Relaxed structures from a DFT study of the hcp Ru(10-10) / 6.9 N atoms per nm² / hcp Ru(10-10) junction

They can include metastable forms and reference structures, such as a clean host or a free molecule. Learned potentials proposed many of the starting structures, and made any amorphous part.

The stack (4 N and 99 Ru atoms), relaxed in r2SCAN under constraints:
103
Lattice="6.8861 0 0 3.1517 8.369 0 0 0 36" pbc="T T F"
Ru 5.824 0.837 6.5
Ru 3.7 2.511 6.5
Ru 1.576 4.184 6.5
Ru 6.338 5.858 6.5
Ru 4.214 7.532 6.5
Ru 3.443 0 7.281
Ru 1.319 1.674 7.281
Ru 6.081 3.348 7.281
Ru 3.957 5.021 7.281
Ru 8.719 6.695 7.281
Ru 0 0 8.842
Ru 4.762 1.674 8.842
Ru 2.638 3.348 8.842
Ru 7.4 5.021 8.842
Ru 5.276 6.695 8.842
Ru 2.381 0.837 9.623
Ru 7.143 2.511 9.623
Ru 5.019 4.184 9.623
Ru 2.895 5.858 9.623
Ru 7.657 7.532 9.623
Ru 5.823 0.834 11.191
Ru 3.708 2.507 11.188
Ru 1.577 4.185 11.182
Ru 6.332 5.861 11.182
Ru 4.209 7.537 11.192
Ru 1.315 1.676 11.969
Ru 6.086 3.348 11.964
Ru 3.953 5.021 11.962
Ru 8.713 6.691 11.965
Ru 6.596 8.365 11.96
Ru 4.751 1.674 13.517
Ru 2.62 3.351 13.549
Ru 5.29 6.695 13.536
Ru 3.16 8.359 13.526
Ru 7.401 5.018 13.555
Ru 2.373 0.842 14.304
Ru 7.128 2.495 14.307
Ru 5.023 4.174 14.305
Ru 2.884 5.858 14.302
Ru 7.685 7.549 14.323
Ru 8.448 4.189 15.821
Ru 3.754 2.488 15.871
Ru 6.308 5.884 15.855
Ru 4.205 7.564 15.899
Ru 5.862 0.853 16.039
Ru 3.431 0.03 16.6
Ru 3.936 4.981 16.559
Ru 8.708 6.652 16.632
Ru 1.43 1.693 16.668
Ru 6.048 3.449 16.666
N 4.586 1.435 17.494
N 5.041 6.297 17.534
N 9.809 8.114 17.521
N 7.753 3.279 17.784
Ru 4.178 3.087 18.54
Ru 6.789 6.493 18.535
Ru 2.058 4.779 18.558
Ru 4.715 8.127 18.557
Ru 3.962 0.594 19.334
Ru 1.744 2.27 19.316
Ru 6.554 3.919 19.309
Ru 9.181 7.337 19.323
Ru 4.43 5.591 19.376
Ru 7.855 5.627 20.838
Ru 0.487 0.618 20.884
Ru 5.25 2.29 20.9
Ru 3.108 3.925 20.855
Ru 5.765 7.304 20.887
Ru 2.88 1.434 21.637
Ru 7.615 3.109 21.645
Ru 5.491 4.808 21.648
Ru 3.357 6.453 21.606
Ru 8.153 8.151 21.602
Ru 6.3 1.436 23.217
Ru 4.184 3.111 23.192
Ru 2.051 4.792 23.214
Ru 6.824 6.464 23.212
Ru 4.68 8.142 23.186
Ru 3.912 0.603 23.995
Ru 1.797 2.28 23.992
Ru 6.563 3.951 23.996
Ru 4.435 5.624 23.994
Ru 9.194 7.295 23.999
Ru 0.477 0.603 25.553
Ru 5.239 2.277 25.553
Ru 3.115 3.951 25.553
Ru 7.877 5.625 25.553
Ru 5.753 7.299 25.553
Ru 2.858 1.44 26.334
Ru 7.62 3.114 26.334
Ru 5.496 4.788 26.334
Ru 3.372 6.462 26.334
Ru 8.134 8.136 26.334
Ru 6.301 1.44 27.895
Ru 4.177 3.114 27.895
Ru 2.053 4.788 27.895
Ru 6.815 6.462 27.895
Ru 4.691 8.136 27.895
Ru 3.92 0.603 28.676
Ru 1.796 2.277 28.676
Ru 6.558 3.951 28.676
Ru 4.434 5.625 28.676
Ru 9.196 7.299 28.676

The stack (4 N and 99 Ru atoms), relaxed in r2SCAN under constraints:
103
Lattice="6.8861 0 0 3.1517 8.369 0 0 0 36" pbc="T T F"
Ru 5.824 0.837 6.5
Ru 3.7 2.511 6.5
Ru 1.576 4.184 6.5
Ru 6.338 5.858 6.5
Ru 4.214 7.532 6.5
Ru 3.443 0 7.281
Ru 1.319 1.674 7.281
Ru 6.081 3.348 7.281
Ru 3.957 5.021 7.281
Ru 8.719 6.695 7.281
Ru 0 0 8.842
Ru 4.762 1.674 8.842
Ru 2.638 3.348 8.842
Ru 7.4 5.021 8.842
Ru 5.276 6.695 8.842
Ru 2.381 0.837 9.623
Ru 7.143 2.511 9.623
Ru 5.019 4.184 9.623
Ru 2.895 5.858 9.623
Ru 7.657 7.532 9.623
Ru 5.828 0.837 11.179
Ru 3.701 2.51 11.181
Ru 8.459 4.181 11.176
Ru 6.33 5.858 11.18
Ru 4.215 7.535 11.183
Ru 1.317 1.678 11.961
Ru 6.09 3.35 11.963
Ru 3.946 5.027 11.989
Ru 8.718 6.691 11.958
Ru 6.601 8.365 11.983
Ru 4.757 1.694 13.527
Ru 5.298 6.689 13.538
Ru 10.033 8.364 13.53
Ru 2.623 3.339 13.569
Ru 7.419 5.037 13.572
Ru 2.374 0.81 14.32
Ru 7.121 2.513 14.337
Ru 5.031 4.19 14.288
Ru 2.905 5.873 14.291
Ru 7.668 7.545 14.275
Ru 3.696 2.477 15.799
Ru 6.38 5.848 15.84
Ru 5.82 0.804 15.865
Ru 8.447 4.223 15.852
Ru 4.161 7.525 15.859
Ru 1.324 1.664 16.616
Ru 6.055 3.379 16.639
Ru 3.981 5.013 16.617
Ru 6.596 8.342 16.635
N 0.133 0.165 17.391
N 4.307 3.183 17.641
N 2.189 5 17.653
N 7.005 6.69 17.68
Ru 5.314 0.335 18.508
Ru 7.974 3.538 18.542
Ru 3.848 6.948 18.507
Ru 3.202 1.867 18.616
Ru 5.849 5.284 18.575
Ru 8.28 6.107 19.136
Ru 5.574 2.77 19.319
Ru 3.471 4.45 19.275
Ru 6.172 7.742 19.304
Ru 0.828 1.075 19.354
Ru 4.289 1.059 20.87
Ru 2.15 2.744 20.872
Ru 6.951 4.435 20.851
Ru 4.791 6.097 20.871
Ru 9.546 7.749 20.867
Ru 1.886 0.237 21.626
Ru 6.667 1.903 21.62
Ru 4.556 3.581 21.639
Ru 2.426 5.244 21.649
Ru 7.169 6.929 21.658
Ru 5.352 0.233 23.211
Ru 3.22 1.906 23.213
Ru 7.979 3.576 23.21
Ru 5.862 5.251 23.215
Ru 3.733 6.93 23.206
Ru 0.844 1.07 23.994
Ru 5.599 2.747 23.993
Ru 3.476 4.422 23.984
Ru 8.241 6.089 23.984
Ru 6.126 7.761 23.987
Ru 4.285 1.07 25.553
Ru 2.161 2.744 25.553
Ru 6.923 4.418 25.553
Ru 4.799 6.091 25.553
Ru 9.561 7.765 25.553
Ru 1.904 0.233 26.333
Ru 6.666 1.907 26.333
Ru 4.542 3.581 26.333
Ru 2.418 5.255 26.333
Ru 7.18 6.928 26.333
Ru 5.347 0.233 27.895
Ru 3.223 1.907 27.895
Ru 7.985 3.581 27.895
Ru 5.861 5.255 27.895
Ru 3.737 6.928 27.895
Ru 0.842 1.07 28.675
Ru 5.604 2.744 28.675
Ru 3.48 4.418 28.675
Ru 8.242 6.091 28.675
Ru 6.118 7.765 28.675

The stack (4 N and 99 Ru atoms), relaxed in r2SCAN under constraints:
103
Lattice="6.8861 0 0 3.1517 8.369 0 0 0 36" pbc="T T F"
Ru 5.824 0.837 6.5
Ru 3.7 2.511 6.5
Ru 1.576 4.184 6.5
Ru 6.338 5.858 6.5
Ru 4.214 7.532 6.5
Ru 3.443 0 7.281
Ru 1.319 1.674 7.281
Ru 6.081 3.348 7.281
Ru 3.957 5.021 7.281
Ru 8.719 6.695 7.281
Ru 0 0 8.842
Ru 4.762 1.674 8.842
Ru 2.638 3.348 8.842
Ru 7.4 5.021 8.842
Ru 5.276 6.695 8.842
Ru 2.381 0.837 9.623
Ru 7.143 2.511 9.623
Ru 5.019 4.184 9.623
Ru 2.895 5.858 9.623
Ru 7.657 7.532 9.623
Ru 5.827 0.837 11.176
Ru 3.698 2.511 11.179
Ru 8.459 4.184 11.183
Ru 6.338 5.85 11.186
Ru 4.223 7.536 11.182
Ru 1.307 1.681 11.967
Ru 6.079 3.335 11.966
Ru 3.955 5.019 11.998
Ru 8.724 6.695 11.954
Ru 6.604 8.362 11.991
Ru 7.407 5.024 13.518
Ru 5.265 6.692 13.548
Ru 4.767 1.671 13.563
Ru 2.643 3.335 13.551
Ru 10.014 8.362 13.554
Ru 2.354 0.835 14.28
Ru 5.032 4.198 14.348
Ru 2.889 5.839 14.254
Ru 7.645 7.524 14.273
Ru 7.164 2.518 14.355
Ru 5.827 0.807 15.834
Ru 3.719 2.537 15.807
Ru 4.151 7.513 15.818
Ru 1.609 4.172 15.881
Ru 6.36 5.845 15.866
Ru 6.495 8.326 16.5
Ru 1.316 1.687 16.66
Ru 4.07 4.979 16.682
N 8.082 5.84 16.688
Ru 6.116 3.346 16.762
N 5.102 0.005 17.532
N 3.566 6.697 17.541
N 3.133 1.701 17.57
Ru 2.686 3.449 18.445
Ru 7.492 5.098 18.375
Ru 5.354 6.726 18.405
Ru 0.054 0.107 18.475
Ru 4.94 1.729 18.551
Ru 7.226 2.64 19.214
Ru 5.151 4.259 19.206
Ru 2.46 0.91 19.324
Ru 2.975 5.919 19.302
Ru 7.726 7.584 19.303
Ru 5.942 0.933 20.818
Ru 3.819 2.607 20.824
Ru 1.677 4.259 20.774
Ru 6.412 5.925 20.764
Ru 4.306 7.624 20.813
Ru 3.54 0.086 21.563
Ru 1.433 1.757 21.571
Ru 6.189 3.435 21.571
Ru 4.055 5.109 21.568
Ru 8.803 6.766 21.553
Ru 0.098 0.078 23.141
Ru 4.86 1.754 23.142
Ru 2.732 3.433 23.141
Ru 7.496 5.104 23.141
Ru 5.377 6.774 23.138
Ru 2.476 0.918 23.927
Ru 7.236 2.593 23.928
Ru 5.118 4.264 23.924
Ru 2.995 5.935 23.927
Ru 7.753 7.613 23.935
Ru 5.921 0.917 25.487
Ru 3.797 2.591 25.487
Ru 1.673 4.265 25.487
Ru 6.435 5.938 25.487
Ru 4.31 7.612 25.487
Ru 3.54 0.08 26.268
Ru 1.416 1.754 26.268
Ru 6.178 3.428 26.268
Ru 4.054 5.102 26.268
Ru 8.816 6.775 26.268
Ru 0.097 0.08 27.83
Ru 4.859 1.754 27.83
Ru 2.735 3.428 27.83
Ru 7.497 5.102 27.83
Ru 5.372 6.775 27.83
Ru 2.478 0.917 28.61
Ru 7.24 2.591 28.61
Ru 5.116 4.265 28.61
Ru 2.991 5.938 28.61
Ru 7.753 7.612 28.61

The stack (4 N and 100 Ru atoms), relaxed in r2SCAN under constraints:
104
Lattice="6.8861 0 0 3.1517 8.369 0 0 0 36" pbc="T T F"
Ru 5.824 0.837 6.5
Ru 3.7 2.511 6.5
Ru 1.576 4.184 6.5
Ru 6.338 5.858 6.5
Ru 4.214 7.532 6.5
Ru 3.443 0 7.281
Ru 1.319 1.674 7.281
Ru 6.081 3.348 7.281
Ru 3.957 5.021 7.281
Ru 8.719 6.695 7.281
Ru 0 0 8.842
Ru 4.762 1.674 8.842
Ru 2.638 3.348 8.842
Ru 7.4 5.021 8.842
Ru 5.276 6.695 8.842
Ru 2.381 0.837 9.623
Ru 7.143 2.511 9.623
Ru 5.019 4.184 9.623
Ru 2.895 5.858 9.623
Ru 7.657 7.532 9.623
Ru 5.838 0.838 11.182
Ru 3.7 2.515 11.182
Ru 8.448 4.193 11.184
Ru 6.329 5.863 11.203
Ru 4.218 7.526 11.201
Ru 3.459 0.02 11.938
Ru 1.323 1.683 11.983
Ru 6.071 3.342 11.976
Ru 3.944 5.005 11.965
Ru 8.714 6.696 11.991
Ru 5.262 6.671 13.436
Ru 6.853 0.021 13.532
Ru 7.423 4.979 13.537
Ru 4.762 1.683 13.58
Ru 2.653 3.362 13.568
Ru 2.316 0.9 14.263
Ru 7.159 2.491 14.342
Ru 5.01 4.183 14.329
Ru 2.892 5.858 14.342
Ru 7.73 7.486 14.286
N 5.9 7.493 15.175
Ru 3.704 2.538 15.836
Ru 5.857 0.823 15.912
Ru 8.442 4.215 15.926
Ru 6.369 5.757 16.008
Ru 4.129 7.581 16.038
Ru 6.05 3.283 16.647
Ru 1.33 1.758 16.737
Ru 8.728 6.676 16.651
Ru 3.472 0.063 16.839
Ru 3.92 4.986 16.759
N 7.133 4.697 17.578
N 9.789 8.057 17.603
N 3.11 1.795 17.728
Ru 6.298 1.441 18.625
Ru 2.074 4.789 18.619
Ru 4.202 3.158 18.692
Ru 6.798 6.461 18.652
Ru 4.693 8.06 18.677
Ru 3.9 0.606 19.442
Ru 1.811 2.26 19.412
Ru 4.428 5.614 19.43
Ru 6.567 3.946 19.469
Ru 9.188 7.294 19.486
Ru 0.474 0.614 21.007
Ru 5.261 2.273 20.971
Ru 3.101 3.954 20.968
Ru 7.884 5.624 21.007
Ru 5.751 7.286 20.965
Ru 7.626 3.118 21.747
Ru 5.496 4.781 21.739
Ru 3.372 6.469 21.744
Ru 8.139 8.14 21.744
Ru 2.856 1.442 21.752
Ru 6.301 1.445 23.326
Ru 4.179 3.116 23.33
Ru 2.057 4.786 23.328
Ru 6.815 6.463 23.327
Ru 4.695 8.131 23.33
Ru 3.918 0.603 24.113
Ru 1.799 2.276 24.113
Ru 6.56 3.949 24.109
Ru 4.435 5.623 24.118
Ru 9.199 7.299 24.11
Ru 0.478 0.603 25.671
Ru 5.24 2.276 25.671
Ru 3.116 3.95 25.671
Ru 7.878 5.624 25.671
Ru 5.754 7.298 25.671
Ru 2.859 1.439 26.452
Ru 7.621 3.113 26.452
Ru 5.497 4.787 26.452
Ru 3.373 6.461 26.452
Ru 8.135 8.135 26.452
Ru 6.302 1.439 28.013
Ru 4.178 3.113 28.013
Ru 2.054 4.787 28.013
Ru 6.816 6.461 28.013
Ru 4.692 8.135 28.013
Ru 3.921 0.603 28.794
Ru 1.797 2.276 28.794
Ru 6.559 3.95 28.794
Ru 4.435 5.624 28.794
Ru 9.197 7.298 28.794

The stack (4 N and 98 Ru atoms), relaxed in r2SCAN under constraints:
102
Lattice="6.8861 0 0 3.1517 8.369 0 0 0 36" pbc="T T F"
Ru 5.824 0.837 6.5
Ru 3.7 2.511 6.5
Ru 1.576 4.184 6.5
Ru 6.338 5.858 6.5
Ru 4.214 7.532 6.5
Ru 3.443 0 7.281
Ru 1.319 1.674 7.281
Ru 6.081 3.348 7.281
Ru 3.957 5.021 7.281
Ru 8.719 6.695 7.281
Ru 0 0 8.842
Ru 4.762 1.674 8.842
Ru 2.638 3.348 8.842
Ru 7.4 5.021 8.842
Ru 5.276 6.695 8.842
Ru 2.381 0.837 9.623
Ru 7.143 2.511 9.623
Ru 5.019 4.184 9.623
Ru 2.895 5.858 9.623
Ru 7.657 7.532 9.623
Ru 5.824 0.838 11.183
Ru 3.699 2.512 11.183
Ru 1.579 4.183 11.185
Ru 6.339 5.857 11.183
Ru 4.213 7.531 11.174
Ru 1.32 1.671 11.977
Ru 6.081 3.346 11.972
Ru 3.956 5.026 11.973
Ru 8.72 6.696 11.97
Ru 6.597 8.368 11.97
Ru 2.643 3.351 13.537
Ru 7.395 5.023 13.545
Ru 4.772 1.669 13.553
Ru 5.276 6.699 13.554
Ru 10.034 8.365 13.555
Ru 2.382 0.847 14.298
Ru 7.154 2.521 14.295
Ru 5.017 4.166 14.282
Ru 2.893 5.85 14.334
Ru 7.652 7.541 14.312
Ru 5.829 0.8 15.812
Ru 6.35 5.902 15.781
Ru 3.677 2.519 15.872
Ru 1.595 4.199 15.879
Ru 4.19 7.503 15.852
Ru 1.389 1.629 16.647
Ru 3.434 0.02 16.719
Ru 6.065 3.371 16.678
Ru 3.891 5.025 16.668
Ru 8.708 6.67 16.702
N 6.45 1.62 17.533
N 5.723 5.173 17.512
N 4.798 8.189 17.585
Ru 2.657 3.358 18.3
Ru 4.688 1.735 18.389
Ru 7.48 5.026 18.367
Ru 2.942 5.858 19.049
Ru 2.386 0.805 19.098
Ru 7.667 7.539 19.065
Ru 7.184 2.518 19.196
Ru 5.013 4.301 19.197
N 9.481 7.677 19.741
Ru 5.808 0.957 20.738
Ru 3.753 2.566 20.685
Ru 1.638 4.244 20.66
Ru 6.374 5.947 20.731
Ru 4.333 7.568 20.754
Ru 1.373 1.768 21.446
Ru 6.148 3.438 21.442
Ru 3.456 0.077 21.491
Ru 4.028 5.06 21.482
Ru 8.779 6.781 21.501
Ru 4.817 1.757 23.031
Ru 2.684 3.422 23.05
Ru 7.445 5.087 23.021
Ru 5.321 6.765 23.037
Ru 0.074 0.086 23.062
Ru 2.445 0.91 23.834
Ru 7.199 2.587 23.836
Ru 5.059 4.26 23.835
Ru 2.932 5.936 23.821
Ru 7.719 7.605 23.811
Ru 5.878 0.911 25.391
Ru 3.754 2.585 25.391
Ru 1.63 4.259 25.391
Ru 6.392 5.933 25.391
Ru 4.268 7.606 25.391
Ru 3.497 0.074 26.172
Ru 1.373 1.748 26.172
Ru 6.135 3.422 26.172
Ru 4.011 5.096 26.172
Ru 8.773 6.77 26.172
Ru 0.054 0.074 27.733
Ru 4.816 1.748 27.733
Ru 2.692 3.422 27.733
Ru 7.454 5.096 27.733
Ru 5.33 6.77 27.733
Ru 2.435 0.911 28.514
Ru 7.197 2.585 28.514
Ru 5.073 4.259 28.514
Ru 2.949 5.933 28.514
Ru 7.711 7.606 28.514

One of the parted halves (2 N and 50 Ru atoms), relaxed in r2SCAN with the first 20 atoms held:
52
Lattice="6.8861 0 0 3.1517 8.369 0 0 0 36" pbc="T T F"
Ru 5.824 0.837 6.5
Ru 3.7 2.511 6.5
Ru 1.576 4.184 6.5
Ru 6.338 5.858 6.5
Ru 4.214 7.532 6.5
Ru 3.443 0 7.281
Ru 1.319 1.674 7.281
Ru 6.081 3.348 7.281
Ru 3.957 5.021 7.281
Ru 8.719 6.695 7.281
Ru 0 0 8.842
Ru 4.762 1.674 8.842
Ru 2.638 3.348 8.842
Ru 7.4 5.021 8.842
Ru 5.276 6.695 8.842
Ru 2.381 0.837 9.623
Ru 7.143 2.511 9.623
Ru 5.019 4.184 9.623
Ru 2.895 5.858 9.623
Ru 7.657 7.532 9.623
Ru 5.82 0.835 11.185
Ru 3.697 2.514 11.184
Ru 1.575 4.185 11.186
Ru 6.34 5.855 11.184
Ru 4.217 7.534 11.185
Ru 3.443 0 11.96
Ru 1.311 1.671 11.971
Ru 6.087 3.345 11.964
Ru 3.95 5.025 11.964
Ru 8.725 6.698 11.971
Ru 2.632 3.353 13.55
Ru 7.405 5.016 13.55
Ru 6.885 0 13.588
Ru 4.774 1.684 13.557
Ru 5.263 6.686 13.557
Ru 2.379 0.827 14.304
Ru 7.145 2.517 14.287
Ru 5.018 4.185 14.309
Ru 2.891 5.853 14.287
Ru 7.658 7.543 14.305
Ru 8.461 4.184 15.836
Ru 5.791 0.863 15.889
Ru 3.679 2.489 15.858
Ru 6.357 5.881 15.858
Ru 4.246 7.507 15.889
Ru 3.442 0.001 16.542
Ru 1.374 1.665 16.596
Ru 6.048 3.42 16.608
Ru 3.988 4.949 16.608
Ru 8.661 6.704 16.596
N 6.564 1.779 17.445
N 3.471 6.589 17.444

One of the parted halves (2 N and 50 Ru atoms), relaxed in r2SCAN with the first 20 atoms held:
52
Lattice="6.8861 0 0 3.1517 8.369 0 0 0 36" pbc="T T F"
Ru 0.512 0.631 25.64
Ru 5.274 2.304 25.64
Ru 3.15 3.978 25.64
Ru 7.912 5.652 25.64
Ru 5.788 7.326 25.64
Ru 2.893 1.467 26.421
Ru 7.655 3.141 26.421
Ru 5.531 4.815 26.421
Ru 3.407 6.489 26.421
Ru 8.169 8.163 26.421
Ru 6.336 1.467 27.982
Ru 4.212 3.141 27.982
Ru 2.088 4.815 27.982
Ru 6.85 6.489 27.982
Ru 4.726 8.163 27.982
Ru 3.955 0.631 28.763
Ru 1.831 2.304 28.763
Ru 6.593 3.978 28.763
Ru 4.469 5.652 28.763
Ru 9.231 7.326 28.763
N 2.545 3.235 17.814
N 10.007 8.32 17.816
Ru 6.291 1.574 18.657
Ru 4.258 3.121 18.664
Ru 2.065 4.857 18.658
Ru 6.855 6.493 18.722
Ru 4.8 8.088 18.655
Ru 9.208 7.352 19.334
Ru 3.93 0.583 19.422
Ru 1.824 2.294 19.378
Ru 6.574 4.023 19.412
Ru 4.492 5.623 19.433
Ru 5.27 2.296 20.947
Ru 0.511 0.639 20.968
Ru 3.144 3.982 20.977
Ru 7.915 5.648 20.963
Ru 5.788 7.321 20.971
Ru 2.894 1.477 21.701
Ru 7.663 3.142 21.7
Ru 5.523 4.817 21.72
Ru 3.414 6.498 21.695
Ru 8.172 8.164 21.703
Ru 6.342 1.461 23.291
Ru 4.204 3.144 23.301
Ru 2.091 4.816 23.293
Ru 6.853 6.484 23.313
Ru 4.72 8.169 23.292
Ru 3.956 0.632 24.078
Ru 1.826 2.303 24.076
Ru 6.592 3.974 24.081
Ru 4.468 5.656 24.078
Ru 9.229 7.322 24.078

One of the parted halves (3 N and 50 Ru atoms), relaxed in r2SCAN with the first 20 atoms held:
53
Lattice="6.8861 0 0 3.1517 8.369 0 0 0 36" pbc="T T F"
Ru 5.824 0.837 6.5
Ru 3.7 2.511 6.5
Ru 1.576 4.184 6.5
Ru 6.338 5.858 6.5
Ru 4.214 7.532 6.5
Ru 3.443 0 7.281
Ru 1.319 1.674 7.281
Ru 6.081 3.348 7.281
Ru 3.957 5.021 7.281
Ru 8.719 6.695 7.281
Ru 0 0 8.842
Ru 4.762 1.674 8.842
Ru 2.638 3.348 8.842
Ru 7.4 5.021 8.842
Ru 5.276 6.695 8.842
Ru 2.381 0.837 9.623
Ru 7.143 2.511 9.623
Ru 5.019 4.184 9.623
Ru 2.895 5.858 9.623
Ru 7.657 7.532 9.623
Ru 5.824 0.836 11.186
Ru 3.697 2.511 11.182
Ru 1.577 4.183 11.187
Ru 6.342 5.853 11.18
Ru 4.215 7.536 11.182
Ru 3.952 5.029 11.949
Ru 3.445 0.001 11.969
Ru 1.316 1.673 11.989
Ru 6.089 3.337 11.97
Ru 8.717 6.696 11.971
Ru 5.282 6.704 13.55
Ru 0.004 0.005 13.58
Ru 4.757 1.667 13.561
Ru 2.633 3.346 13.556
Ru 7.386 5.009 13.56
Ru 2.391 0.843 14.328
Ru 7.155 2.499 14.305
Ru 5.003 4.193 14.275
Ru 2.887 5.859 14.283
Ru 7.657 7.525 14.303
Ru 3.74 2.566 15.829
Ru 6.308 5.838 15.81
Ru 5.827 0.884 15.86
Ru 1.592 4.18 15.906
Ru 4.22 7.466 15.85
Ru 3.95 4.988 16.54
Ru 5.994 3.459 16.605
Ru 8.708 6.679 16.564
Ru 1.384 1.625 16.725
Ru 6.627 8.324 16.706
N 7.669 3.234 17.461
N 4.884 8.283 17.477
N 8.392 8.326 17.458

One of the parted halves (1 N and 50 Ru atoms), relaxed in r2SCAN with the first 20 atoms held:
51
Lattice="6.8861 0 0 3.1517 8.369 0 0 0 36" pbc="T T F"
Ru 0.512 0.631 25.64
Ru 5.274 2.304 25.64
Ru 3.15 3.978 25.64
Ru 7.912 5.652 25.64
Ru 5.788 7.326 25.64
Ru 2.893 1.467 26.421
Ru 7.655 3.141 26.421
Ru 5.531 4.815 26.421
Ru 3.407 6.489 26.421
Ru 8.169 8.163 26.421
Ru 6.336 1.467 27.982
Ru 4.212 3.141 27.982
Ru 2.088 4.815 27.982
Ru 6.85 6.489 27.982
Ru 4.726 8.163 27.982
Ru 3.955 0.631 28.763
Ru 1.831 2.304 28.763
Ru 6.593 3.978 28.763
Ru 4.469 5.652 28.763
Ru 9.231 7.326 28.763
N 1.09 1.346 17.821
Ru 6.272 1.498 18.663
Ru 4.225 3.112 18.722
Ru 2.09 4.848 18.717
Ru 6.838 6.501 18.722
Ru 4.733 8.083 18.664
Ru 1.85 2.323 19.341
Ru 3.973 0.621 19.409
Ru 6.589 4.027 19.414
Ru 4.474 5.606 19.403
Ru 9.205 7.31 19.418
Ru 5.779 7.33 20.949
Ru 0.508 0.624 20.958
Ru 5.272 2.316 20.951
Ru 3.156 3.981 20.96
Ru 7.915 5.655 20.962
Ru 2.881 1.467 21.697
Ru 7.651 3.129 21.693
Ru 5.538 4.816 21.721
Ru 3.401 6.492 21.717
Ru 8.168 8.164 21.715
Ru 6.341 1.466 23.293
Ru 4.208 3.144 23.304
Ru 2.085 4.811 23.3
Ru 6.85 6.49 23.31
Ru 4.721 8.167 23.291
Ru 3.956 0.632 24.077
Ru 1.834 2.307 24.078
Ru 6.592 3.977 24.079
Ru 4.467 5.655 24.078
Ru 9.232 7.325 24.077

One of the parted halves (50 Ru atoms), relaxed in r2SCAN with the first 20 atoms held:
50
Lattice="6.8861 0 0 3.1517 8.369 0 0 0 36" pbc="T T F"
Ru 5.824 0.837 6.5
Ru 3.7 2.511 6.5
Ru 1.576 4.184 6.5
Ru 6.338 5.858 6.5
Ru 4.214 7.532 6.5
Ru 3.443 0 7.281
Ru 1.319 1.674 7.281
Ru 6.081 3.348 7.281
Ru 3.957 5.021 7.281
Ru 8.719 6.695 7.281
Ru 0 0 8.842
Ru 4.762 1.674 8.842
Ru 2.638 3.348 8.842
Ru 7.4 5.021 8.842
Ru 5.276 6.695 8.842
Ru 2.381 0.837 9.623
Ru 7.143 2.511 9.623
Ru 5.019 4.184 9.623
Ru 2.895 5.858 9.623
Ru 7.657 7.532 9.623
Ru 5.824 0.837 11.183
Ru 3.7 2.511 11.183
Ru 1.576 4.185 11.183
Ru 6.338 5.859 11.183
Ru 4.214 7.533 11.183
Ru 3.444 0.001 11.961
Ru 1.32 1.675 11.961
Ru 6.081 3.349 11.961
Ru 3.957 5.022 11.961
Ru 8.719 6.696 11.961
Ru 0.001 0.001 13.547
Ru 4.763 1.676 13.547
Ru 2.638 3.349 13.547
Ru 7.401 5.023 13.547
Ru 5.277 6.697 13.546
Ru 2.382 0.839 14.319
Ru 7.144 2.512 14.319
Ru 5.019 4.187 14.319
Ru 2.896 5.86 14.319
Ru 7.658 7.534 14.32
Ru 5.826 0.839 15.859
Ru 3.701 2.513 15.859
Ru 1.577 4.186 15.859
Ru 6.339 5.86 15.858
Ru 4.215 7.534 15.859
Ru 3.444 0.004 16.545
Ru 1.321 1.676 16.545
Ru 6.081 3.35 16.546
Ru 3.959 5.025 16.546
Ru 8.719 6.697 16.545

One of the parted halves (4 N and 50 Ru atoms), relaxed in r2SCAN with the first 20 atoms held:
54
Lattice="6.8861 0 0 3.1517 8.369 0 0 0 36" pbc="T T F"
Ru 0.512 0.631 25.64
Ru 5.274 2.304 25.64
Ru 3.15 3.978 25.64
Ru 7.912 5.652 25.64
Ru 5.788 7.326 25.64
Ru 2.893 1.467 26.421
Ru 7.655 3.141 26.421
Ru 5.531 4.815 26.421
Ru 3.407 6.489 26.421
Ru 8.169 8.163 26.421
Ru 6.336 1.467 27.982
Ru 4.212 3.141 27.982
Ru 2.088 4.815 27.982
Ru 6.85 6.489 27.982
Ru 4.726 8.163 27.982
Ru 3.955 0.631 28.763
Ru 1.831 2.304 28.763
Ru 6.593 3.978 28.763
Ru 4.469 5.652 28.763
Ru 9.231 7.326 28.763
N 1.19 1.416 17.774
N 5.843 3.259 17.768
N 5.081 6.416 17.805
N 8.592 6.435 17.808
Ru 4.749 8.143 18.539
Ru 6.296 1.535 18.6
Ru 6.837 6.518 18.558
Ru 4.2 3.122 18.685
Ru 2.117 4.798 18.668
Ru 1.838 2.311 19.37
Ru 6.59 3.98 19.418
Ru 4.453 5.617 19.448
Ru 9.222 7.361 19.402
Ru 3.984 0.669 19.456
Ru 5.789 7.335 20.942
Ru 0.517 0.633 20.96
Ru 5.282 2.303 20.994
Ru 3.149 3.983 20.978
Ru 7.904 5.639 20.953
Ru 2.901 1.459 21.705
Ru 7.646 3.127 21.706
Ru 5.535 4.813 21.701
Ru 3.407 6.5 21.688
Ru 8.152 8.155 21.702
Ru 6.337 1.46 23.287
Ru 4.213 3.144 23.306
Ru 2.083 4.819 23.289
Ru 6.85 6.487 23.29
Ru 4.722 8.166 23.282
Ru 3.953 0.628 24.083
Ru 1.831 2.306 24.078
Ru 6.598 3.975 24.083
Ru 4.467 5.659 24.082
Ru 9.228 7.329 24.08
